Relaxed structures: P42/mnm MgF2(110) on Fm-3m CsF(110)

4 cells of MgF2(110) on 3 of CsF(110), with [001] along [001]; the film is strained by −1.7% and −2.7% in the plane and +0.8% along its normal. The learned potential PET-MAD placed the film on the substrate, for up to three pairs of terminations. DFT then relaxed up to 6 Å on each side of the interface, with the rest of the substrate held and the rest of the film rigid, and the same atoms of each slab alone.

The interface (27 Cs, 123 F and 48 Mg atoms), relaxed in r2SCAN+rVV10:
198
Lattice="0 5.9507 0 -12.6233 0 0 0 0 51.2" pbc="T T F"
Cs -8.417 0.001 6.708
Cs -4.209 0.001 6.708
Cs -0.002 0.001 6.708
F -12.611 2.971 6.907
F -8.403 2.971 6.907
F -4.196 2.971 6.907
F -10.526 0.006 8.674
F -6.319 0.006 8.674
F -2.111 0.006 8.674
Cs -10.507 2.983 8.824
Cs -6.299 2.983 8.824
Cs -2.091 2.983 8.824
Cs -8.428 0 10.916
Cs -4.221 0 10.916
Cs -0.013 0 10.916
F -12.62 2.975 10.974
F -8.413 2.975 10.974
F -4.205 2.975 10.974
F -10.519 0 13.052
F -6.312 0 13.052
F -2.104 0 13.052
Cs -10.519 2.975 13.052
Cs -6.312 2.975 13.052
Cs -2.104 2.975 13.052
Cs -8.415 0 15.156
Cs -4.208 0 15.156
Cs 0 0 15.156
F -8.415 2.975 15.156
F -4.208 2.975 15.156
F 0 2.975 15.156
F -10.519 0 17.26
F -6.312 0 17.26
F -2.104 0 17.26
Cs -10.519 2.975 17.26
Cs -6.312 2.975 17.26
Cs -2.104 2.975 17.26
F -4.234 3.066 19.314
Cs -12.53 5.901 19.309
Cs -8.481 5.881 19.347
Cs -4.306 0.077 19.503
F -12.333 2.928 19.532
F -8.584 2.893 19.463
F -1.988 5.653 21.189
Cs -2.006 2.726 21.361
Cs -6.488 2.802 21.523
F -6.657 5.711 21.515
F -10.472 0.008 21.684
Cs -10.411 2.984 21.735
F -4.226 1.836 22.426
Cs -4.172 5.149 23.241
Cs -0.248 5.619 23.398
Cs -8.314 0.221 23.747
F -1.917 3.652 24.539
F -8.38 3.426 24.551
F -5.292 0.603 25.426
F -11.333 0.668 25.416
F -5.273 3.642 25.448
F -11.49 3.667 25.394
Mg -2.006 3.614 26.439
Mg -8.323 3.571 26.473
Mg -5.193 2.122 26.611
F -3.257 2.098 26.6
F -0.793 2.061 26.599
Mg -11.485 2.165 26.635
F -9.545 5.121 26.646
F -3.257 5.147 26.58
F -0.791 5.196 26.579
F -7.123 2.046 26.702
F -9.563 2.082 26.73
Mg -11.472 5.123 26.687
F -7.144 5.136 26.666
Mg -5.207 5.096 26.711
Mg -2.055 0.652 26.935
Mg -8.356 0.627 27.03
F -5.154 0.643 28.031
F -11.498 0.656 28.023
F -11.518 3.63 28.007
F -5.172 3.598 28.023
F -2.013 3.621 28.641
F -8.332 3.617 28.681
F -2.027 0.639 28.796
F -8.34 0.631 28.86
Mg -11.489 0.644 30.019
Mg -5.174 0.64 30.021
F -10.243 2.137 30.022
F -6.427 2.126 30.032
F -3.924 2.131 30.03
F -0.118 2.132 30.022
Mg -2.022 2.155 30.038
Mg -11.494 3.618 30.003
Mg -5.178 3.61 30.003
F -10.243 5.1 30.019
F -6.424 5.099 30.023
F -3.927 5.096 30.022
Mg -2.022 5.077 30.041
F -0.117 5.106 30.022
Mg -8.334 2.158 30.057
Mg -8.332 5.068 30.065
F -8.334 0.639 31.34
F -2.022 0.639 31.34
F -8.334 3.615 31.34
F -2.022 3.615 31.34
F -11.489 0.64 32.014
F -5.177 0.64 32.014
F -11.489 3.615 32.014
F -5.177 3.615 32.014
Mg -8.333 0.64 33.312
Mg -2.021 0.64 33.312
Mg -11.489 2.127 33.312
F -9.582 2.131 33.313
F -7.084 2.125 33.311
Mg -5.177 2.127 33.312
F -3.27 2.131 33.313
F -0.772 2.125 33.311
Mg -8.333 3.616 33.312
Mg -2.021 3.616 33.312
Mg -11.489 5.103 33.312
F -9.582 5.106 33.313
F -7.084 5.101 33.311
Mg -5.177 5.103 33.312
F -3.27 5.106 33.313
F -0.772 5.101 33.311
F -11.49 0.639 34.61
F -5.178 0.639 34.61
F -11.49 3.615 34.61
F -5.178 3.615 34.61
F -8.333 0.64 35.284
F -2.021 0.64 35.284
F -8.333 3.615 35.284
F -2.021 3.615 35.284
Mg -11.488 0.64 36.582
Mg -5.177 0.64 36.582
F -10.24 2.125 36.581
Mg -8.333 2.127 36.582
F -6.426 2.131 36.583
F -3.928 2.125 36.581
Mg -2.021 2.127 36.582
F -0.114 2.131 36.583
Mg -11.488 3.616 36.582
Mg -5.177 3.616 36.582
F -10.24 5.101 36.581
Mg -8.333 5.103 36.582
F -6.426 5.106 36.583
F -3.928 5.101 36.581
Mg -2.021 5.103 36.582
F -0.114 5.106 36.583
F -8.334 0.639 37.88
F -2.022 0.639 37.88
F -8.334 3.615 37.88
F -2.022 3.615 37.88
F -11.489 0.64 38.554
F -5.177 0.64 38.554
F -11.489 3.615 38.554
F -5.177 3.615 38.554
Mg -11.489 2.127 39.814
Mg -5.177 2.127 39.814
Mg -11.489 5.103 39.814
Mg -5.177 5.103 39.814
Mg -8.333 0.639 39.911
Mg -2.022 0.639 39.911
F -9.586 2.127 39.868
F -7.08 2.127 39.868
F -3.274 2.127 39.868
F -0.769 2.127 39.868
Mg -8.333 3.615 39.911
Mg -2.022 3.615 39.911
F -9.586 5.102 39.868
F -7.08 5.102 39.868
F -3.274 5.102 39.868
F -0.769 5.102 39.868
F -11.486 0.639 41.126
F -5.174 0.639 41.126
F -11.486 3.615 41.126
F -5.174 3.615 41.126
F -8.335 0.64 41.894
F -2.024 0.64 41.894
F -8.335 3.615 41.894
F -2.024 3.615 41.894
Mg -11.488 0.64 43.027
Mg -5.177 0.64 43.027
Mg -11.488 3.615 43.027
Mg -5.177 3.615 43.027
F -10.285 2.128 43.267
Mg -8.332 2.13 43.32
F -6.38 2.127 43.252
F -3.973 2.128 43.267
Mg -2.02 2.13 43.32
F -0.069 2.127 43.252
F -10.285 5.103 43.267
Mg -8.332 5.105 43.32
F -6.38 5.102 43.252
F -3.973 5.103 43.267
Mg -2.02 5.105 43.32
F -0.069 5.102 43.252
F -8.332 0.642 44.489
F -2.02 0.642 44.489
F -8.332 3.617 44.489
F -2.02 3.617 44.489

The strained slab of P42/mnm MgF2(110) alone (96 F and 48 Mg atoms), relaxed in r2SCAN+rVV10:
144
Lattice="0 5.9507 0 -12.6233 0 0 0 0 33.6" pbc="T T F"
F -11.604 0.641 7.26
F -5.293 0.641 7.261
F -11.604 3.616 7.26
F -5.292 3.616 7.261
F -9.508 2.128 8.342
F -3.197 2.128 8.342
F -9.508 5.104 8.342
F -3.197 5.104 8.343
Mg -11.476 2.129 8.409
Mg -5.164 2.129 8.41
Mg -11.476 5.104 8.409
Mg -5.164 5.104 8.41
F -7.107 2.128 8.647
F -0.795 2.128 8.646
F -7.107 5.104 8.648
F -0.795 5.104 8.645
Mg -8.325 0.641 8.703
Mg -2.014 0.641 8.703
Mg -8.325 3.616 8.703
Mg -2.014 3.616 8.703
F -11.375 0.64 9.843
F -5.063 0.641 9.844
F -11.374 3.616 9.844
F -5.062 3.616 9.844
F -8.41 0.64 10.612
F -2.099 0.64 10.612
F -8.41 3.615 10.612
F -2.099 3.615 10.612
Mg -11.492 0.64 11.824
Mg -5.18 0.64 11.824
F -6.445 2.128 11.822
F -0.133 2.128 11.822
Mg -11.492 3.615 11.824
Mg -5.18 3.615 11.824
F -6.445 5.103 11.822
F -0.133 5.103 11.822
F -10.253 2.128 11.92
Mg -8.352 2.128 11.921
F -3.941 2.128 11.92
Mg -2.04 2.128 11.921
F -10.253 5.103 11.921
Mg -8.352 5.103 11.921
F -3.941 5.103 11.92
Mg -2.04 5.103 11.921
F -8.337 0.64 13.187
F -2.025 0.64 13.187
F -8.337 3.615 13.187
F -2.025 3.615 13.187
F -11.492 0.64 13.861
F -5.18 0.64 13.861
F -11.492 3.616 13.861
F -5.18 3.616 13.861
Mg -8.335 0.641 15.159
Mg -2.024 0.641 15.159
Mg -11.491 2.128 15.159
F -9.585 2.131 15.16
F -7.087 2.126 15.158
Mg -5.18 2.128 15.159
F -3.273 2.131 15.16
F -0.775 2.126 15.158
Mg -8.335 3.616 15.159
Mg -2.024 3.616 15.159
Mg -11.491 5.103 15.159
F -9.585 5.106 15.16
F -7.087 5.101 15.158
Mg -5.18 5.103 15.159
F -3.273 5.106 15.16
F -0.775 5.101 15.158
F -11.493 0.64 16.457
F -5.181 0.64 16.457
F -11.493 3.615 16.457
F -5.181 3.615 16.457
F -8.336 0.64 17.131
F -2.024 0.64 17.131
F -8.336 3.616 17.131
F -2.024 3.616 17.131
Mg -11.491 0.641 18.429
Mg -5.18 0.641 18.429
F -10.243 2.126 18.427
Mg -8.336 2.128 18.428
F -6.429 2.131 18.43
F -3.931 2.126 18.427
Mg -2.024 2.128 18.428
F -0.117 2.131 18.43
Mg -11.491 3.616 18.429
Mg -5.18 3.616 18.429
F -10.243 5.101 18.427
Mg -8.336 5.103 18.428
F -6.429 5.106 18.43
F -3.931 5.101 18.427
Mg -2.024 5.103 18.428
F -0.117 5.106 18.43
F -8.337 0.64 19.726
F -2.025 0.64 19.726
F -8.337 3.615 19.726
F -2.025 3.615 19.726
F -11.492 0.64 20.401
F -5.18 0.64 20.401
F -11.492 3.616 20.401
F -5.18 3.616 20.401
Mg -11.492 2.128 21.661
F -9.589 2.127 21.714
F -7.083 2.128 21.715
Mg -5.18 2.128 21.661
F -3.277 2.127 21.714
F -0.771 2.128 21.715
Mg -11.492 5.103 21.661
F -9.589 5.103 21.714
F -7.083 5.103 21.715
Mg -5.18 5.103 21.661
F -3.277 5.103 21.714
F -0.771 5.103 21.715
Mg -8.336 0.64 21.757
Mg -2.025 0.64 21.757
Mg -8.336 3.615 21.757
Mg -2.025 3.615 21.757
F -11.489 0.64 22.973
F -5.177 0.64 22.973
F -11.489 3.615 22.973
F -5.177 3.615 22.973
F -8.338 0.641 23.74
F -2.027 0.641 23.74
F -8.338 3.616 23.74
F -2.027 3.616 23.74
Mg -11.491 0.641 24.873
Mg -5.18 0.641 24.873
Mg -11.491 3.616 24.873
Mg -5.18 3.616 24.873
F -10.287 2.129 25.113
F -6.383 2.128 25.099
F -3.976 2.129 25.113
F -0.071 2.128 25.099
F -10.287 5.104 25.113
F -6.383 5.103 25.099
F -3.976 5.104 25.113
F -0.071 5.103 25.099
Mg -8.335 2.131 25.166
Mg -2.023 2.131 25.166
Mg -8.335 5.106 25.166
Mg -2.023 5.106 25.166
F -8.334 0.642 26.336
F -2.023 0.642 26.336
F -8.334 3.618 26.336
F -2.023 3.618 26.336
